Relaxed point defects in MgCdGe2P4 (I-4)

Each is one defect in a periodic cell, named by the atoms that it adds and removes. Nearby atoms may have rearranged, and its site needn't be the most stable one. Unless it was free, the lattice is the bulk crystal's, which may come from another functional.

Si in place of one P atom (Cd6Ge12Mg6P23Si, charge +1), relaxed in r2SCAN:
48
Lattice="2.8798 -8.6395 -5.3623 2.8798 8.6395 -5.3623 8.6395 -2.8798 5.3623" pbc="T T T"
Cd 5.696 -2.975 -8.224
P 7.213 -1.358 -6.926
P 4.206 1.265 -6.873
P 4.298 -4.395 -6.613
Ge 5.804 0.05 -5.821
Mg 8.603 -2.897 -5.468
Ge 5.768 5.743 -5.361
Ge 5.719 -5.686 -5.291
Mg 2.994 -2.685 -5.235
P 10.239 -1.479 -4.166
P 12.739 -4.325 -4.147
P 4.501 4.221 -4.137
P 4.48 -7.201 -4.048
P 7.047 -4.259 -4.006
P 4.896 -1.022 -3.805
Si 6.503 0.782 -3.716
Ge 5.78 -8.651 -2.774
Ge 11.454 -2.922 -2.815
Cd 2.864 -5.706 -2.743
Cd 8.714 -0.072 -2.729
Ge 5.631 2.799 -2.676
Ge 11.512 2.849 -2.666
Cd 8.631 5.767 -2.661
Cd 8.644 -5.744 -2.626
Ge 5.889 -2.852 -2.58
Cd 2.823 0.076 -2.551
P 7.135 4.08 -1.409
P 10.11 -9.875 -1.331
P 7.149 -7.409 -1.328
P 4.351 -4.137 -1.319
P 10.141 -4.128 -1.286
P 1.431 -1.655 -1.318
P 10.074 1.581 -1.348
P 7.288 -1.616 -1.214
P 4.27 1.671 -1.186
Mg 11.491 -0.054 -0.053
Ge 8.587 2.852 -0.065
Ge 8.666 -8.62 -0.027
Mg 5.853 -5.733 -0.023
Mg 5.782 0.015 0.01
Ge 8.697 -2.889 0.083
P 9.916 -7.109 1.281
P 4.175 -1.437 1.281
P 7.365 1.447 1.339
P 7.398 -4.334 1.379
P 9.918 -1.379 1.391
Ge 8.641 0.073 2.726
Mg 8.643 -2.876 5.336

Si in place of one P atom (Cd6Ge12Mg6P23Si, charge +3), relaxed in r2SCAN:
48
Lattice="2.8798 -8.6395 -5.3623 2.8798 8.6395 -5.3623 8.6395 -2.8798 5.3623" pbc="T T T"
Mg 5.782 -0.016 -10.691
Cd 5.797 -3.062 -8.156
P 7.315 -1.438 -6.867
P 4.351 1.213 -6.715
P 4.245 -4.383 -6.624
Ge 5.931 -0.103 -5.66
Mg 8.651 -2.986 -5.406
Mg 3.012 2.905 -5.436
Ge 5.593 -5.675 -5.245
P 10.387 -1.601 -4.173
P 4.424 -1.292 -4.189
P 12.843 -4.4 -4.059
P 4.635 4.193 -4.098
P 4.456 -7.227 -3.966
P 6.952 -4.244 -4.024
Si 6.013 0.432 -3.37
Ge 5.648 -2.767 -2.824
Ge 5.8 -8.666 -2.724
Cd 8.512 -5.809 -2.692
Ge 11.636 -2.936 -2.741
Cd 2.897 -5.715 -2.643
Cd 9.165 -0.189 -2.581
Ge 5.671 2.771 -2.57
Cd 8.629 5.796 -2.594
Cd 2.81 0.102 -2.547
P 6.903 -1.024 -1.891
P 9.975 -4.029 -1.437
P 7.209 4.047 -1.372
P 10.147 -9.896 -1.29
P 4.386 -4.051 -1.339
P 1.474 -1.626 -1.277
P 10.151 1.665 -1.299
P 7.147 -7.446 -1.248
P 4.172 1.739 -1.159
Mg 6.117 -5.451 -0.241
Mg 11.335 -5.675 -0.061
Ge 8.707 -8.641 -0.001
Ge 2.955 -2.866 0.036
Mg 5.692 0.114 0.026
Ge 8.62 2.856 0.017
Ge 9.031 -2.951 0.302
P 4.222 -1.419 1.322
P 9.909 -7.169 1.352
P 7.486 -4.208 1.414
P 9.98 -1.215 1.351
P 7.348 1.449 1.35
Ge 8.704 -5.75 2.717
Ge 8.603 0.087 2.757

Si in place of one P atom (Cd6Ge12Mg6P23Si, charge +2, atomic moments summing to 0.5 μB), relaxed in r2SCAN:
48
Lattice="2.8798 -8.6395 -5.3623 2.8798 8.6395 -5.3623 8.6395 -2.8798 5.3623" pbc="T T T"
Cd 5.694 -2.983 -8.22
P 7.233 -1.374 -6.945
P 4.218 1.272 -6.866
P 4.301 -4.402 -6.622
Ge 5.811 0.02 -5.833
Mg 8.596 -2.888 -5.458
Ge 5.714 -5.68 -5.289
Mg 2.978 -2.695 -5.257
P 10.242 -1.48 -4.171
P 4.486 -7.21 -4.061
P 12.747 -4.318 -4.137
P 4.538 4.187 -4.14
P 7.047 -4.263 -4.011
P 4.866 -1.045 -3.833
Si 6.43 0.733 -3.688
Ge 5.788 -8.647 -2.78
Cd 2.863 -5.717 -2.763
Ge 11.459 -2.916 -2.8
Cd 8.738 -0.098 -2.69
Ge 11.522 2.856 -2.671
Cd 8.638 -5.744 -2.617
Ge 5.868 -2.863 -2.597
Cd 2.805 0.076 -2.556
Ge 5.649 2.843 -2.595
P 10.056 1.6 -1.363
P 7.177 4.1 -1.386
P 10.113 -9.872 -1.323
P 7.15 -7.414 -1.326
P 4.335 -4.137 -1.345
P 10.132 -4.121 -1.291
P 1.43 -1.657 -1.311
P 7.252 -1.614 -1.226
P 4.267 1.661 -1.184
Mg 5.897 -5.671 -0.084
Mg 11.483 -0.056 -0.056
Ge 8.666 -8.618 -0.028
Ge 2.897 -2.893 -0.001
Mg 5.774 0.02 0.028
Ge 8.592 2.851 -0.027
Ge 8.701 -2.871 0.077
P 9.913 -7.109 1.273
P 4.177 -1.445 1.285
P 7.405 -4.316 1.373
P 9.915 -1.371 1.388
P 7.361 1.444 1.351
Cd 5.767 -2.853 2.698
Ge 8.637 0.07 2.731
Mg 8.641 -2.876 5.333

Si in place of one P atom (Cd12Ge24Mg12P47Si, charge -1), relaxed in r2SCAN:
96
Lattice="8.6395 8.6395 5.3623 8.6395 -8.6395 -5.3623 -5.7597 5.7597 -10.7245" pbc="T T T"
P 4.506 -1.45 -14.759
Cd 2.868 -0.022 -13.371
P 4.328 -4.15 -12.065
P 4.343 1.638 -12.066
P -1.41 1.616 -12.046
Mg 5.818 0.039 -10.78
Mg 5.753 -5.731 -10.719
Ge 2.903 -2.867 -10.702
Mg 0.033 -0.001 -10.721
Ge 2.871 2.868 -10.722
Ge 8.652 2.888 -10.723
Mg -5.751 5.767 -10.718
Mg 5.751 5.755 -10.725
P 7.391 -4.334 -9.383
Si 4.212 -1.392 -9.427
P 1.616 1.441 -9.378
P 7.399 1.437 -9.402
P -1.631 4.341 -9.413
P 4.135 4.329 -9.407
P 9.896 4.352 -9.41
P 1.635 7.179 -9.413
P 7.369 7.168 -9.408
Cd 5.746 -2.851 -8.063
Ge 2.907 -0.009 -8.05
Cd 11.526 2.884 -8.066
Cd 0.015 8.643 -8.061
Cd 5.762 8.644 -8.05
Ge 8.635 0 -8.033
Cd -0.007 2.891 -8.048
Cd 5.74 2.857 -8.031
Ge -2.886 5.752 -8.041
Ge 2.886 5.754 -8.045
Ge 8.625 5.761 -8.042
P 7.225 -7.013 -6.674
P 7.237 -1.258 -6.654
P 1.45 -1.218 -6.67
P 4.282 1.275 -6.65
P 10.067 1.272 -6.701
P 1.467 4.498 -6.677
P 7.209 4.493 -6.683
P -1.428 7.005 -6.718
P 4.306 7.016 -6.687
P 10.046 6.981 -6.683
P 1.467 10.261 -6.684
Mg 2.883 -2.863 -5.401
Ge 5.756 0.008 -5.369
Ge 11.523 0.022 -5.37
Mg 8.63 2.868 -5.36
Ge 0 5.755 -5.362
Ge 5.767 5.763 -5.357
Mg 2.88 8.63 -5.365
Ge 5.764 11.513 -5.371
Mg 8.641 -2.886 -5.342
Mg 2.881 2.885 -5.334
P 10.272 -1.44 -4.054
P 10.251 4.277 -4.062
P 4.508 10.05 -4.057
P 7.014 -4.316 -4.031
P 4.506 -1.463 -4.049
P 1.253 1.45 -4.028
P 7.01 1.456 -4.033
P 12.779 1.469 -4.038
P 4.506 4.317 -4.025
P 1.25 7.223 -4.041
P 7.032 7.22 -4.038
Ge 5.763 -2.879 -2.685
Ge 11.516 -2.856 -2.687
Cd 2.89 -0.005 -2.685
Cd 8.644 0.007 -2.682
Cd 14.392 0.014 -2.666
Ge 0.006 2.883 -2.678
Ge 5.769 2.891 -2.675
Ge 11.519 2.898 -2.684
Cd 2.875 5.774 -2.672
Cd 8.682 5.768 -2.68
Ge 5.771 8.646 -2.684
P 7.186 -1.621 -1.329
P 12.941 -1.619 -1.315
P 4.344 1.629 -1.32
P 10.109 1.626 -1.323
P 1.425 4.14 -1.314
P 7.193 4.149 -1.32
P 12.959 4.135 -1.323
P 4.344 7.395 -1.321
P 7.17 9.913 -1.311
Mg 5.762 -0.004 -0.002
Ge 2.884 2.884 0.007
Ge 8.65 2.881 -0.007
Ge 14.386 2.872 0.007
Mg 5.762 5.766 0
Ge 8.625 8.639 0.009
P 4.137 4.35 1.322
P 9.904 4.35 1.309
P 7.367 7.186 1.338
Ge 8.642 5.763 2.677
P 10.062 7.018 4.041

Si in place of one P atom (Cd12Ge24Mg12P47Si, atomic moments summing to 0.4 μB), relaxed in r2SCAN:
96
Lattice="8.6395 8.6395 5.3623 8.6395 -8.6395 -5.3623 -5.7597 5.7597 -10.7245" pbc="T T T"
P 4.499 -1.451 -14.766
Cd 2.865 -0.012 -13.401
P 4.32 -4.154 -12.068
P -1.414 1.62 -12.046
P 4.337 1.583 -12.011
Mg 0.007 -0.003 -10.718
Mg 5.889 0.008 -10.732
Ge 2.871 2.866 -10.709
Ge 8.653 2.887 -10.724
Mg 0.002 5.753 -10.724
P 7.408 -4.359 -9.419
Si 4.13 -1.455 -9.367
P 1.598 1.441 -9.383
P 7.409 1.448 -9.373
P -1.635 4.34 -9.411
P 4.136 4.333 -9.409
P 9.898 4.351 -9.409
P 1.634 7.174 -9.41
P 7.368 7.197 -9.434
Cd 11.522 2.869 -8.069
Ge -2.897 5.75 -8.05
Ge 8.62 5.772 -8.068
Cd 0.015 8.641 -8.061
Cd 5.875 -2.867 -8.045
Ge 2.857 0.024 -8.009
Ge 8.657 0.004 -8.031
Cd -0.019 2.896 -8.035
Cd 5.737 2.875 -8.026
Ge 2.888 5.754 -8.044
Cd 5.759 8.643 -8.042
P 7.217 -7.007 -6.683
P 1.437 -1.238 -6.659
P 10.073 1.263 -6.682
P 1.471 4.497 -6.681
P 7.212 4.507 -6.693
P -1.436 6.994 -6.718
P 4.303 7.015 -6.688
P 10.031 7.007 -6.707
P 1.463 10.259 -6.683
P 7.246 -1.235 -6.643
P 4.282 1.283 -6.647
Ge 5.756 -5.737 -5.381
Mg 2.871 -2.864 -5.365
Ge 5.747 0.016 -5.351
Ge 11.523 0 -5.354
Mg 8.621 2.87 -5.372
Mg 14.381 2.888 -5.366
Ge 11.486 5.745 -5.394
Ge 0.013 5.755 -5.371
Ge 5.765 5.766 -5.361
Mg 2.881 8.63 -5.367
Ge 5.76 11.513 -5.367
Mg 8.652 -2.883 -5.34
Mg 2.878 2.894 -5.326
P 10.234 4.288 -4.055
P 4.506 10.047 -4.056
P 7.014 -4.3 -4.041
P 4.506 -1.461 -4.039
P 10.268 -1.46 -4.02
P 1.258 1.447 -4.03
P 7.011 1.461 -4.029
P 12.773 1.46 -4.035
P 4.509 4.318 -4.027
P 1.257 7.216 -4.039
P 7.02 7.22 -4.035
Ge 5.765 -2.878 -2.679
Ge 11.516 -2.897 -2.659
Cd 2.886 -0.007 -2.675
Cd 8.643 0.01 -2.672
Cd 14.385 0.004 -2.663
Ge 0.015 2.874 -2.676
Ge 5.762 2.892 -2.672
Ge 11.512 2.896 -2.699
Cd 2.883 5.768 -2.669
Cd 8.648 5.766 -2.674
Ge 5.762 8.642 -2.678
P 12.941 4.182 -1.362
P 7.191 -1.627 -1.322
P 12.934 -1.631 -1.308
P 4.344 1.623 -1.319
P 10.109 1.64 -1.32
P 1.424 4.14 -1.317
P 7.183 4.145 -1.312
P 4.343 7.386 -1.311
P 7.17 9.905 -1.312
Mg 0.003 0.009 -0.002
Mg 11.509 0 -0.005
Ge 2.882 2.878 0.002
Ge 8.643 2.884 0.001
Mg 5.757 5.761 0.011
Ge 8.619 8.642 0.018
P 4.131 4.336 1.327
P 9.896 4.343 1.322
P 7.366 7.186 1.34
Ge 8.639 5.765 2.683
P 10.061 7.016 4.043
